Relaxed point defects in LiGaSe2 (I-42d)

Each is one defect in a periodic cell, named by the atoms that it adds and removes. Nearby atoms may have rearranged, and its site needn't be the most stable one. Unless it was free, the lattice is the bulk crystal's, which may come from another functional.

Li in place of one Se atom (Ga12Li13Se23, charge -3), loosely relaxed in r2SCAN+rVV10:
48
Lattice="2.9197 -8.7592 -5.3889 2.9197 8.7592 -5.3889 8.7592 -2.9197 5.3889" pbc="T T T"
Li 5.934 -2.764 -8.216
Li 5.598 3.244 -7.39
Se 4.472 -4.37 -7.065
Se 7.277 -1.382 -6.617
Se 4.318 1.312 -6.539
Li 3.039 -3.138 -5.446
Ga 5.408 -6.15 -5.335
Li 8.682 -2.964 -5.277
Ga 5.834 -0.112 -5.279
Li 3.273 -7.664 -4.931
Se 13.022 -4.222 -4.08
Se 7.255 1.462 -4.057
Se 4.613 4.482 -4.1
Se 7.047 -4.475 -4.023
Se 10.366 -1.418 -3.98
Se 4.403 -1.502 -3.921
Ga 5.472 -8.212 -2.735
Ga 5.899 -2.932 -2.669
Ga 5.921 2.972 -2.708
Li 8.658 -5.819 -2.623
Ga 11.657 -2.895 -2.618
Li 2.963 0.144 -2.579
Li 8.901 0.159 -2.6
Se 7.389 -1.526 -1.357
Se 4.494 1.687 -1.374
Se 7.368 4.398 -1.363
Se 10.251 -4.335 -1.298
Se 10.279 1.82 -1.25
Li 10.685 4.649 -1.294
Se 7.49 -7.435 -1.15
Se 4.476 -4.073 -1.094
Se 1.513 -1.041 -0.905
Li 5.779 -0.011 -0.076
Ga 8.992 -8.902 -0.02
Ga 8.789 -2.927 0.035
Li 6.043 -5.836 0.096
Li 11.636 0.172 0.066
Ga 8.673 2.941 0.093
Ga 3.014 -2.554 0.183
Se 10.975 -8.197 1.055
Se 10.161 -1.408 1.295
Se 7.275 1.476 1.347
Se 7.652 -4.439 1.454
Se 4.278 -1.171 1.583
Li 5.808 -2.925 2.338
Ga 8.772 0.06 2.624
Ga 9.543 -5.995 2.781
Se 7.346 -1.535 3.795

Li in place of one Se atom (Ga12Li13Se23, charge +2, atomic moments summing to 0.5 μB), relaxed in r2SCAN+rVV10:
48
Lattice="2.9197 -8.7592 -5.3889 2.9197 8.7592 -5.3889 8.7592 -2.9197 5.3889" pbc="T T T"
Li 5.47 1.179 -9.396
Li 5.937 -2.928 -8.298
Li 5.234 3.586 -7.105
Se 4.487 1.241 -6.874
Se 4.42 -4.361 -6.773
Se 7.324 -1.45 -6.789
Ga 6.229 -5.396 -5.751
Li 8.861 -2.933 -5.454
Ga 5.92 -0.09 -5.418
Li 2.944 2.784 -5.433
Li 2.969 -2.894 -5.297
Ga 11.653 0.017 -5.348
Se 4.616 4.31 -4.211
Se 13.037 -4.362 -4.08
Se 7.293 1.391 -4.107
Se 7.315 -4.352 -3.984
Se 10.31 -1.478 -4.033
Se 4.524 -1.429 -4.006
Ga 5.977 2.896 -2.815
Ga 5.758 -8.652 -2.687
Li 8.824 -5.911 -2.666
Ga 11.592 -2.996 -2.692
Ga 5.916 -2.84 -2.677
Li 2.958 -0.002 -2.658
Li 8.82 0.008 -2.666
Se 4.447 1.614 -1.407
Se 7.387 4.249 -1.402
Se 7.333 -7.369 -1.301
Se 10.218 -4.334 -1.281
Se 4.553 -4.243 -1.298
Se 1.563 -1.564 -1.31
Se 7.38 -1.529 -1.306
Se 10.327 1.541 -1.342
Se 10.392 -10.056 -1.172
Li 10.885 5.033 -1.02
Ga 3.108 -2.842 0.037
Li 5.901 0.045 -0.022
Ga 8.79 2.85 -0.024
Li 5.958 -5.801 0.107
Ga 8.788 -2.918 0.05
Se 10.231 -7.383 1.39
Se 10.2 -1.487 1.379
Se 4.321 -1.303 1.368
Se 7.459 1.43 1.369
Se 7.478 -4.324 1.519
Ga 8.904 -5.879 2.689
Li 5.819 -2.732 2.732
Ga 8.861 -0.01 2.681

Li in place of one Se atom (Ga12Li13Se23, charge -2, atomic moments summing to 0.7 μB), relaxed in r2SCAN+rVV10:
48
Lattice="2.9197 -8.7592 -5.3889 2.9197 8.7592 -5.3889 8.7592 -2.9197 5.3889" pbc="T T T"
Li 5.901 -2.807 -8.112
Li 5.367 3.455 -7.353
Se 4.556 -4.56 -6.911
Se 7.294 -1.162 -6.789
Se 4.269 1.379 -6.562
Li 3.036 -3.2 -5.434
Li 8.672 -2.816 -5.407
Ga 5.825 -0.004 -5.334
Ga 5.631 -6.154 -5.141
Li 3.158 -7.771 -4.945
Se 4.574 4.496 -4.076
Se 7.131 -4.4 -4.036
Se 13.018 -4.257 -4.031
Se 4.449 -1.497 -4.011
Se 10.343 -1.417 -4.005
Se 7.211 1.503 -4.019
Ga 5.751 -8.198 -2.851
Ga 5.892 -2.893 -2.675
Ga 5.856 2.984 -2.661
Li 8.714 -5.789 -2.626
Ga 11.635 -2.884 -2.619
Li 2.98 0.089 -2.624
Li 8.896 0.174 -2.622
Se 7.412 -1.526 -1.373
Se 10.271 -4.343 -1.281
Se 4.477 1.602 -1.311
Se 10.274 1.831 -1.266
Se 7.323 4.372 -1.315
Li 10.661 4.596 -1.268
Se 7.501 -7.384 -1.15
Se 4.442 -4.064 -1.143
Se 1.498 -1.038 -0.933
Ga 8.989 -8.934 -0.029
Ga 8.787 -2.94 0.025
Li 5.884 -0.02 -0.038
Li 5.977 -5.814 0.095
Li 11.586 0.185 0.081
Ga 8.678 2.924 0.115
Ga 2.979 -2.564 0.154
Se 10.992 -8.288 1.044
Se 10.17 -1.445 1.3
Se 7.616 -4.44 1.437
Se 7.339 1.453 1.424
Se 4.329 -1.22 1.531
Li 5.763 -3.009 2.369
Ga 9.483 -5.948 2.7
Ga 8.807 -0.026 2.675
Se 7.293 -1.582 3.776

Ga in place of one Se atom (Ga13Li12Se23, charge +1), loosely relaxed in r2SCAN+rVV10:
48
Lattice="2.9197 -8.7592 -5.3889 2.9197 8.7592 -5.3889 8.7592 -2.9197 5.3889" pbc="T T T"
Li 5.939 -2.914 -8.144
Li 5.649 3.071 -7.873
Ga 8.65 -0.214 -7.832
Se 4.354 -4.373 -6.906
Se 4.475 1.271 -6.713
Se 7.308 -1.608 -6.497
Ga 5.762 -5.847 -5.71
Li 3.006 2.907 -5.407
Ga 5.89 -0.08 -5.295
Ga 11.672 0.03 -5.312
Li 8.816 -3.121 -5.172
Ga 4.902 -7.694 -4.343
Se 7.067 -4.601 -4.052
Se 4.563 4.406 -4.094
Se 13.057 -4.418 -3.999
Se 4.449 -1.518 -4.035
Se 10.367 -1.469 -3.98
Se 7.3 1.427 -4.043
Ga 5.837 -2.997 -2.751
Li 2.956 0.06 -2.799
Ga 5.979 2.975 -2.776
Li 8.711 -5.944 -2.712
Ga 11.709 -2.947 -2.66
Li 8.827 0.005 -2.635
Se 4.46 1.616 -1.538
Se 10.183 -4.311 -1.394
Se 7.294 -1.611 -1.424
Se 7.383 4.341 -1.367
Se 10.288 -9.995 -1.287
Se 7.256 -7.458 -1.295
Se 4.41 -4.302 -1.325
Se 1.563 -1.414 -1.279
Se 10.315 1.618 -1.32
Li 11.083 5.38 -0.575
Li 5.827 0.003 -0.17
Li 11.679 -5.825 -0.068
Li 5.903 -5.832 0.04
Ga 3.008 -2.884 0.014
Ga 8.762 -2.917 -0.046
Ga 8.765 2.913 -0.004
Se 7.344 1.436 1.243
Se 4.316 -1.365 1.338
Se 10.123 -1.431 1.271
Se 10.163 -7.231 1.367
Se 7.418 -4.311 1.4
Ga 8.754 0.047 2.588
Ga 8.813 -5.755 2.71
Li 5.872 -2.771 2.701

Ga in place of one Se atom (Ga13Li12Se23, charge +3), relaxed in r2SCAN+rVV10:
48
Lattice="2.9197 -8.7592 -5.3889 2.9197 8.7592 -5.3889 8.7592 -2.9197 5.3889" pbc="T T T"
Li 5.79 -3.004 -8.201
Li 5.761 3.003 -8.073
Ga 9.052 -0.461 -7.547
Se 4.262 -4.421 -6.752
Se 4.443 1.35 -6.796
Se 7.194 -1.503 -6.692
Ga 6.038 -5.458 -5.712
Ga 5.824 0.033 -5.356
Li 8.738 2.944 -5.361
Ga 5.804 5.707 -5.405
Li 8.74 -2.976 -5.217
Se 4.465 -1.465 -4.085
Se 12.986 -4.415 -3.981
Se 10.35 -1.421 -4.035
Se 7.285 1.398 -4.036
Se 4.477 4.29 -4.046
Se 7.149 -4.474 -3.93
Li 2.874 -0.027 -2.851
Ga 5.988 2.927 -2.78
Li 8.81 -5.922 -2.693
Ga 5.795 -2.866 -2.693
Ga 11.651 -2.914 -2.676
Li 8.836 -0.006 -2.622
Li 8.815 5.832 -2.599
Se 4.385 -4.299 -1.37
Se 10.141 -4.249 -1.389
Se 7.269 -1.533 -1.379
Se 4.324 1.574 -1.431
Se 10.223 -10.04 -1.325
Se 7.287 -7.403 -1.296
Se 1.518 -1.496 -1.265
Se 10.261 1.619 -1.308
Se 7.255 4.308 -1.316
Li 11.699 -0.048 -0.083
Li 5.91 0.064 -0.067
Li 11.366 5.684 -0.118
Li 11.61 -5.716 -0.043
Ga 8.717 -2.892 -0.032
Ga 8.74 2.932 0.005
Ga 8.828 -8.7 0.102
Ga 2.535 0.489 0.395
Se 7.359 -4.322 1.349
Se 10.117 -1.451 1.287
Se 4.256 -1.427 1.295
Se 7.385 1.451 1.316
Se 10.157 -7.177 1.373
Ga 8.749 -0.027 2.607
Ga 8.685 -5.783 2.669

Ga in place of one Se atom (Ga13Li12Se23, charge +5), loosely relaxed in r2SCAN+rVV10:
48
Lattice="2.9197 -8.7592 -5.3889 2.9197 8.7592 -5.3889 8.7592 -2.9197 5.3889" pbc="T T T"
Li 5.832 -2.881 -8.205
Li 5.649 3.056 -8.033
Ga 9.018 -0.481 -7.423
Se 4.21 -4.292 -6.866
Se 4.497 1.336 -6.742
Se 7.214 -1.574 -6.543
Ga 5.891 -5.319 -5.734
Li 2.992 2.845 -5.482
Li 8.695 2.864 -5.352
Li 14.405 -2.853 -5.345
Ga 5.819 0.008 -5.28
Ga 5.83 5.55 -5.272
Li 8.701 -2.989 -4.959
Se 13.043 -4.301 -3.983
Se 4.401 -1.468 -4.036
Se 10.391 -1.375 -3.982
Se 7.009 -4.591 -3.877
Se 7.325 1.322 -3.907
Se 4.453 4.212 -3.918
Li 2.509 -0.191 -3.143
Ga 11.385 2.831 -2.965
Ga 6.187 3.026 -2.817
Li 8.782 -5.919 -2.655
Ga 5.699 -2.92 -2.684
Ga 11.679 -2.88 -2.636
Li 8.926 -0.044 -2.468
Li 8.98 5.735 -2.392
Se 4.023 1.61 -1.551
Se 10.107 -4.214 -1.423
Se 7.185 -1.567 -1.432
Se 10.284 -9.994 -1.319
Se 7.28 -7.412 -1.285
Se 4.344 -4.374 -1.328
Se 10.332 1.694 -1.226
Se 7.219 4.381 -1.213
Se 1.519 -1.524 -1.062
Li 6.167 0.383 -0.396
Ga 3.291 -0.226 -0.342
Li 11.589 -5.656 -0.102
Ga 8.662 -2.87 -0.102
Ga 8.839 -8.707 0.083
Ga 8.792 3.038 0.055
Se 10.013 -1.362 1.169
Se 10.152 -7.123 1.315
Se 7.277 -4.29 1.29
Se 7.369 1.574 1.299
Se 4.318 -1.48 1.395
Ga 8.697 0.043 2.549

Ga in place of one Se atom (Ga13Li12Se23, charge -1), loosely relaxed in r2SCAN+rVV10:
48
Lattice="2.9197 -8.7592 -5.3889 2.9197 8.7592 -5.3889 8.7592 -2.9197 5.3889" pbc="T T T"
Li 5.929 -2.912 -8.066
Ga 8.331 0.293 -7.811
Se 4.416 -4.405 -6.755
Se 4.502 1.276 -6.753
Se 7.326 -1.505 -6.504
Li 2.998 2.88 -5.47
Ga 5.742 -5.927 -5.254
Li 8.868 -3.04 -5.315
Li 2.967 -2.931 -5.348
Ga 5.845 -0.112 -5.282
Ga 4.441 -7.946 -4.6
Se 13.078 -4.449 -4.08
Se 7.249 1.441 -4.065
Se 4.5 4.369 -4.091
Se 7.22 -4.359 -3.993
Se 10.401 -1.513 -4.035
Se 4.44 -1.455 -3.895
Li 3.16 -5.978 -2.661
Li 8.75 -5.84 -2.66
Ga 11.764 -2.968 -2.706
Li 8.771 -0.065 -2.728
Ga 5.91 2.946 -2.741
Ga 5.906 -2.917 -2.642
Li 2.968 0.113 -2.562
Se 10.179 -10.094 -1.556
Se 1.464 -1.652 -1.505
Se 7.415 4.348 -1.465
Se 10.236 1.511 -1.399
Se 7.351 -7.429 -1.291
Se 4.446 -4.272 -1.28
Se 10.282 -4.285 -1.328
Se 7.324 -1.533 -1.261
Se 4.488 1.69 -1.344
Li 11.333 5.524 -0.477
Ga 8.769 2.916 -0.07
Ga 8.81 -8.815 -0.046
Li 5.924 -5.86 0.014
Ga 2.9 -2.886 -0.022
Ga 8.845 -2.9 0.02
Li 5.778 0.03 0.009
Se 10.235 -7.443 1.342
Se 7.473 -4.387 1.331
Se 3.952 -1.177 1.274
Se 7.398 1.492 1.291
Se 10.194 -1.414 1.358
Li 5.713 -2.741 2.396
Ga 8.808 -5.971 2.59
Ga 8.823 0.104 2.666

Ga in place of one Se atom (Ga13Li12Se23, charge -3), relaxed in r2SCAN+rVV10:
48
Lattice="2.9197 -8.7592 -5.3889 2.9197 8.7592 -5.3889 8.7592 -2.9197 5.3889" pbc="T T T"
Li 5.933 -2.921 -8.132
Li 5.612 3.007 -7.906
Se 4.417 -4.407 -6.861
Se 7.328 -1.449 -6.696
Se 4.326 1.294 -6.587
Li 2.99 -2.965 -5.397
Li 14.351 -2.993 -5.418
Li 8.818 -2.908 -5.366
Ga 5.908 -0.103 -5.378
Li 2.909 2.973 -5.36
Ga 5.619 -6 -5.235
Se 7.244 -4.356 -4.097
Se 7.29 1.427 -4.083
Se 4.57 4.385 -4.115
Ga 4.002 -7.254 -4.016
Se 12.997 -4.429 -4.003
Se 4.482 -1.465 -3.975
Se 10.405 -1.462 -4.038
Ga 5.612 -8.631 -2.959
Li 8.673 -5.857 -2.673
Ga 5.899 -2.982 -2.73
Ga 11.686 -2.931 -2.655
Li 8.848 0.004 -2.695
Ga 5.905 2.898 -2.732
Li 2.963 0.097 -2.623
Se 10.259 -10.17 -1.472
Se 7.292 -7.505 -1.41
Se 4.385 -4.292 -1.379
Se 7.321 -1.55 -1.367
Se 4.441 1.654 -1.366
Se 7.36 4.306 -1.381
Se 10.213 -4.309 -1.326
Se 10.252 1.628 -1.326
Se 1.479 -1.343 -1.171
Ga 8.85 -8.725 -0.089
Li 5.902 -5.914 -0.131
Ga 8.754 -2.917 -0.001
Ga 3.038 -2.82 0.002
Li 5.755 -0.031 -0.049
Ga 8.708 2.893 0.02
Se 7.414 -4.414 1.298
Se 10.128 -1.443 1.321
Se 7.322 1.424 1.32
Se 10.142 -7.257 1.361
Se 4.366 -1.493 1.428
Li 5.909 -2.966 2.623
Ga 8.912 -5.73 2.748
Ga 8.782 0.05 2.684

Ga in place of one Se atom (Ga13Li12Se23, charge +4, atomic moments summing to 0.6 μB), relaxed in r2SCAN+rVV10:
48
Lattice="2.9197 -8.7592 -5.3889 2.9197 8.7592 -5.3889 8.7592 -2.9197 5.3889" pbc="T T T"
Li 5.82 -2.939 -8.197
Li 5.739 3.034 -8.008
Ga 9.054 -0.447 -7.437
Se 4.234 -4.373 -6.828
Se 4.465 1.329 -6.773
Se 7.225 -1.542 -6.613
Ga 5.967 -5.415 -5.755
Ga 5.816 5.696 -5.376
Ga 5.819 0.005 -5.333
Li 8.712 2.927 -5.309
Li 8.718 -3.005 -5.082
Se 4.448 -1.51 -4.101
Se 12.998 -4.39 -3.985
Se 10.369 -1.409 -4.006
Se 7.274 1.357 -3.968
Se 4.47 4.295 -4.027
Se 7.069 -4.578 -3.909
Li 2.832 -0.048 -2.985
Ga 11.516 2.941 -2.8
Ga 6.065 3.003 -2.821
Li 8.805 -5.952 -2.69
Ga 5.777 -2.897 -2.701
Ga 11.663 -2.915 -2.659
Li 8.88 -0.011 -2.569
Li 8.859 5.816 -2.518
Se 4.231 1.578 -1.484
Se 10.127 -4.261 -1.414
Se 7.265 -1.559 -1.423
Se 10.234 -10.01 -1.318
Se 4.394 -4.3 -1.319
Se 10.289 1.643 -1.27
Se 7.229 4.343 -1.272
Se 7.29 -7.382 -1.236
Se 1.548 -1.475 -1.249
Li 5.955 0.09 -0.164
Li 11.587 -5.723 -0.075
Ga 8.71 -2.897 -0.071
Li 11.72 -0.069 -0.083
Li 11.395 5.754 -0.07
Ga 8.747 2.96 0.018
Ga 8.842 -8.697 0.129
Ga 2.777 0.269 0.067
Se 10.078 -1.435 1.245
Se 7.327 -4.29 1.339
Se 4.234 -1.352 1.319
Se 7.361 1.469 1.275
Se 10.168 -7.15 1.392
Ga 8.719 -0.009 2.567

Ga in place of one Se atom (Ga13Li12Se23, charge -2, atomic moments summing to 0.4 μB), relaxed in r2SCAN+rVV10:
48
Lattice="2.9197 -8.7592 -5.3889 2.9197 8.7592 -5.3889 8.7592 -2.9197 5.3889" pbc="T T T"
Li 5.956 -2.91 -8.126
Li 5.771 2.93 -7.987
Se 4.425 -4.384 -6.846
Se 7.375 -1.471 -6.651
Se 4.412 1.278 -6.66
Li 8.841 -2.976 -5.356
Li 2.999 -2.925 -5.416
Ga 5.921 -0.121 -5.37
Li 2.953 2.901 -5.4
Ga 5.625 -5.955 -5.22
Ga 4.043 -7.478 -4.212
Se 7.235 -4.37 -4.064
Se 13.057 -4.437 -4.081
Se 10.421 -1.481 -4.051
Se 7.272 1.419 -4.073
Se 4.546 4.337 -4.096
Se 4.494 -1.466 -3.968
Ga 5.649 -8.611 -2.816
Li 8.728 -5.857 -2.703
Ga 5.917 -2.96 -2.705
Ga 11.755 -2.95 -2.703
Li 8.819 -0.04 -2.724
Ga 5.882 2.86 -2.709
Li 2.977 0.061 -2.614
Se 10.181 -10.084 -1.52
Se 4.429 -4.312 -1.363
Se 10.255 -4.296 -1.362
Se 10.264 1.55 -1.375
Se 7.371 4.281 -1.412
Se 7.336 -7.445 -1.347
Se 1.489 -1.56 -1.338
Se 7.336 -1.552 -1.329
Se 4.419 1.633 -1.326
Li 11.388 5.688 -0.292
Ga 8.827 -8.742 -0.047
Li 5.91 -5.886 -0.044
Ga 3.004 -2.916 0.008
Ga 8.818 -2.91 -0.009
Li 5.764 -0.038 -0.028
Ga 8.75 2.888 -0.029
Se 10.21 -7.317 1.348
Se 7.463 -4.402 1.317
Se 7.374 1.434 1.278
Se 4.29 -1.489 1.375
Se 10.16 -1.448 1.352
Li 5.858 -2.944 2.582
Ga 8.849 -5.857 2.667
Ga 8.807 0.082 2.672

Ga in place of one Li atom (Ga13Li11Se24, charge +2), loosely relaxed in r2SCAN+rVV10:
48
Lattice="2.9197 -8.7592 -5.3889 2.9197 8.7592 -5.3889 8.7592 -2.9197 5.3889" pbc="T T T"
Li 5.785 2.958 -8.088
Li 5.862 -2.939 -8.021
Ga 8.763 -0.12 -8.005
Se 4.357 -4.49 -6.717
Se 7.285 -1.404 -6.66
Se 4.42 1.395 -6.722
Ga 5.847 -5.847 -5.444
Ga 14.589 -2.921 -5.388
Li 2.95 2.933 -5.394
Li 8.699 -3.009 -5.298
Ga 5.84 0.015 -5.347
Ga 11.651 0.009 -5.323
Ga 5.831 5.831 -5.308
Se 13.109 -4.333 -4.052
Se 4.454 -1.459 -4.056
Se 4.415 -7.379 -4.04
Se 7.114 -4.47 -3.96
Se 10.312 -1.482 -4.049
Se 7.213 1.492 -4.045
Se 4.45 4.394 -4.004
Li 8.788 -5.86 -2.714
Ga 5.796 -2.897 -2.686
Li 2.958 0.03 -2.717
Li 8.744 0.004 -2.719
Ga 5.849 2.924 -2.691
Li 8.731 5.783 -2.734
Ga 11.69 -2.83 -2.644
Se 7.334 -7.445 -1.388
Se 10.247 -4.279 -1.405
Se 4.289 -4.233 -1.366
Se 7.297 -1.552 -1.378
Se 10.242 1.552 -1.368
Se 10.273 -10.173 -1.344
Se 1.393 -1.488 -1.338
Se 4.39 1.545 -1.346
Se 7.288 4.299 -1.319
Li 5.807 -5.84 -0.091
Ga 8.769 -2.918 -0.069
Ga 8.765 2.897 -0.079
Li 11.667 -5.813 -0.024
Li 5.882 0.025 -0.007
Se 10.115 -7.255 1.335
Se 7.367 -4.363 1.264
Se 10.166 -1.496 1.293
Se 4.292 -1.44 1.338
Se 7.465 1.469 1.361
Ga 8.663 -5.825 2.617
Ga 8.87 -0.016 2.623

One interstitial Li atom (Ga24Li25Se48, charge +1), relaxed in r2SCAN+rVV10:
97
Lattice="-8.7592 -8.7592 -5.3889 -8.7592 8.7592 5.3889 -5.8395 5.8395 -10.7779" pbc="T T T"
Se -13.05 -1.432 -14.84
Li -14.611 0.006 -13.478
Se -13.125 -4.264 -12.13
Se -18.98 1.55 -12.134
Se -13.142 1.558 -12.141
Ga -14.606 -2.909 -10.783
Li -11.751 -0.023 -10.797
Ga -14.607 2.915 -10.788
Ga -8.762 3.014 -10.79
Se -19.077 4.387 -9.453
Se -15.938 7.267 -9.476
Se -10.142 -4.395 -9.427
Se -13.244 -1.468 -9.423
Se -15.96 1.453 -9.441
Se -10.104 1.451 -9.437
Se -13.232 4.368 -9.445
Se -7.39 4.394 -9.418
Se -10.127 7.295 -9.438
Li -17.523 8.76 -8.307
Ga -20.482 5.822 -8.156
Li -11.692 -2.924 -8.083
Ga -14.605 0 -8.083
Li -17.522 2.91 -8.107
Li -11.692 2.925 -8.084
Li -5.828 2.933 -8.08
Ga -14.581 5.832 -8.101
Ga -8.771 5.858 -8.074
Li -11.675 8.752 -8.087
Ga -8.762 0 -7.965
Se -16.037 4.447 -6.754
Se -18.949 7.176 -6.777
Se -16.089 10.346 -6.775
Se -10.229 -7.209 -6.74
Se -16.064 -1.369 -6.744
Se -10.238 -1.377 -6.712
Se -13.132 1.358 -6.749
Se -7.291 1.388 -6.716
Se -10.222 4.475 -6.746
Se -13.14 7.195 -6.748
Se -7.301 7.211 -6.741
Li -17.507 8.757 -5.519
Li -8.765 -8.748 -5.396
Li -8.761 -2.932 -5.373
Ga -11.704 0.006 -5.367
Ga -5.826 0.003 -5.378
Li -14.587 2.897 -5.389
Li -8.775 2.935 -5.374
Ga -17.519 5.741 -5.405
Ga -11.68 5.836 -5.394
Li -14.53 8.787 -5.406
Li -8.764 8.76 -5.394
Ga -11.674 11.671 -5.41
Se -16.165 1.452 -4.052
Se -13.047 4.378 -4.058
Se -7.197 4.383 -4.054
Se -10.323 7.301 -4.054
Se -10.326 -4.384 -4.046
Se -13.057 -1.465 -4.039
Se -7.209 -1.447 -4.048
Se -10.325 1.46 -4.045
Se -4.468 1.469 -4.049
Se -16.179 7.303 -4.046
Se -13.034 10.241 -4.037
Ga -11.684 -2.924 -2.701
Ga -5.859 -2.915 -2.709
Li -14.61 -0.001 -2.697
Li -8.77 0.004 -2.7
Li -2.918 0.007 -2.708
Ga -17.525 2.897 -2.696
Ga -11.686 2.926 -2.705
Ga -5.835 2.927 -2.703
Li -14.583 5.83 -2.702
Li -8.763 5.841 -2.71
Ga -11.677 8.761 -2.703
Se -10.218 -1.565 -1.362
Se -4.404 -1.53 -1.363
Se -13.144 1.564 -1.36
Se -7.295 1.556 -1.371
Se -16.08 4.295 -1.374
Se -10.224 4.284 -1.359
Se -4.38 4.282 -1.35
Se -13.153 7.407 -1.366
Se -10.22 10.125 -1.364
Li -11.681 -0.007 -0.038
Li -5.857 0.015 0
Ga -14.608 2.935 -0.043
Ga -8.757 2.915 -0.039
Ga -2.926 2.918 -0.004
Li -5.841 5.838 -0.011
Li -11.68 5.856 -0.037
Ga -8.762 8.761 -0.022
Li -11.682 11.669 -0.022
Se -13.263 4.416 1.298
Se -7.391 4.358 1.331
Se -10.126 7.298 1.332
Ga -8.715 5.863 2.624
Se -7.319 7.198 4.042

Li in place of one Ga atom (Ga23Li25Se48, charge -2), relaxed in r2SCAN+rVV10:
96
Lattice="-8.7592 -8.7592 -5.3889 -8.7592 8.7592 5.3889 -5.8395 5.8395 -10.7779" pbc="T T T"
Se -13.018 -1.492 -14.795
Li -14.667 -0.058 -13.468
Se -13.102 -4.324 -12.136
Se -18.983 1.539 -12.148
Se -13.154 1.531 -12.133
Li -17.493 -0.011 -10.794
Li -11.691 -0.048 -10.751
Ga -20.418 2.91 -10.789
Ga -14.62 2.882 -10.772
Li -11.698 5.794 -10.779
Ga -8.752 2.945 -10.742
Li -5.852 5.841 -10.741
Se -19.028 4.378 -9.503
Se -10.183 7.287 -9.492
Se -10.145 -4.375 -9.417
Se -13.202 -1.415 -9.417
Se -15.955 1.458 -9.389
Se -10.126 1.455 -9.435
Se -13.255 4.353 -9.423
Se -7.426 4.409 -9.397
Se -15.977 7.287 -9.404
Li -11.734 -2.859 -8.09
Ga -14.491 -0.016 -8.108
Ga -8.762 0.011 -8.067
Li -17.536 2.913 -8.09
Li -11.684 2.907 -8.059
Li -5.784 2.969 -8.077
Ga -20.455 5.713 -8.059
Ga -14.607 5.819 -8.071
Li -11.688 8.744 -8.104
Li -17.536 8.755 -8.064
Ga -8.756 5.964 -8.049
Se -16.04 -1.343 -6.757
Se -10.233 4.5 -6.768
Se -18.983 7.17 -6.768
Se -10.233 -7.203 -6.72
Se -10.208 -1.351 -6.706
Se -13.153 1.407 -6.661
Se -7.289 1.378 -6.745
Se -16.069 4.462 -6.719
Se -13.154 7.197 -6.732
Se -7.355 7.249 -6.739
Se -16.07 10.328 -6.731
Li -8.76 -2.933 -5.393
Ga -11.686 0.016 -5.375
Ga -5.843 0.018 -5.378
Li -2.979 2.931 -5.403
Li -8.76 2.953 -5.374
Ga -17.547 5.838 -5.391
Ga -11.663 5.835 -5.395
Li -5.848 5.841 -5.388
Li -14.622 8.75 -5.391
Li -14.612 2.937 -5.339
Se -10.341 -4.384 -4.085
Se -13.039 10.199 -4.075
Se -13.054 -1.466 -4.047
Se -7.213 -1.469 -4.049
Se -16.177 1.456 -4.031
Se -10.315 1.463 -4.025
Se -4.51 1.451 -4.003
Se -7.261 4.332 -4.042
Se -13.033 4.396 -4.018
Se -16.175 7.291 -4.032
Se -10.309 7.285 -4.029
Ga -11.684 -2.939 -2.716
Ga -5.862 -2.934 -2.689
Li -14.612 -0.011 -2.697
Li -8.758 -0.004 -2.691
Li -2.934 0.005 -2.692
Ga -17.546 2.918 -2.691
Ga -11.674 2.925 -2.681
Ga -5.972 2.934 -2.732
Li -14.61 5.84 -2.683
Li -8.713 5.776 -2.702
Ga -11.679 8.755 -2.706
Se -10.212 -1.583 -1.371
Se -4.385 -1.575 -1.354
Se -13.146 1.55 -1.357
Se -4.423 4.263 -1.397
Se -7.318 1.508 -1.293
Se -16.057 4.262 -1.347
Se -10.243 4.282 -1.303
Se -13.151 7.407 -1.349
Se -10.236 10.116 -1.334
Li -11.653 0.001 -0.04
Ga -14.614 2.884 0.019
Ga -8.773 2.892 0.006
Ga -2.987 2.927 -0.026
Li -5.846 5.831 -0.038
Li -11.702 5.851 0.015
Ga -8.745 8.744 -0.027
Se -13.249 4.372 1.347
Se -7.41 4.375 1.342
Se -10.124 7.305 1.348
Ga -8.763 5.841 2.694
Se -7.31 7.198 4.053
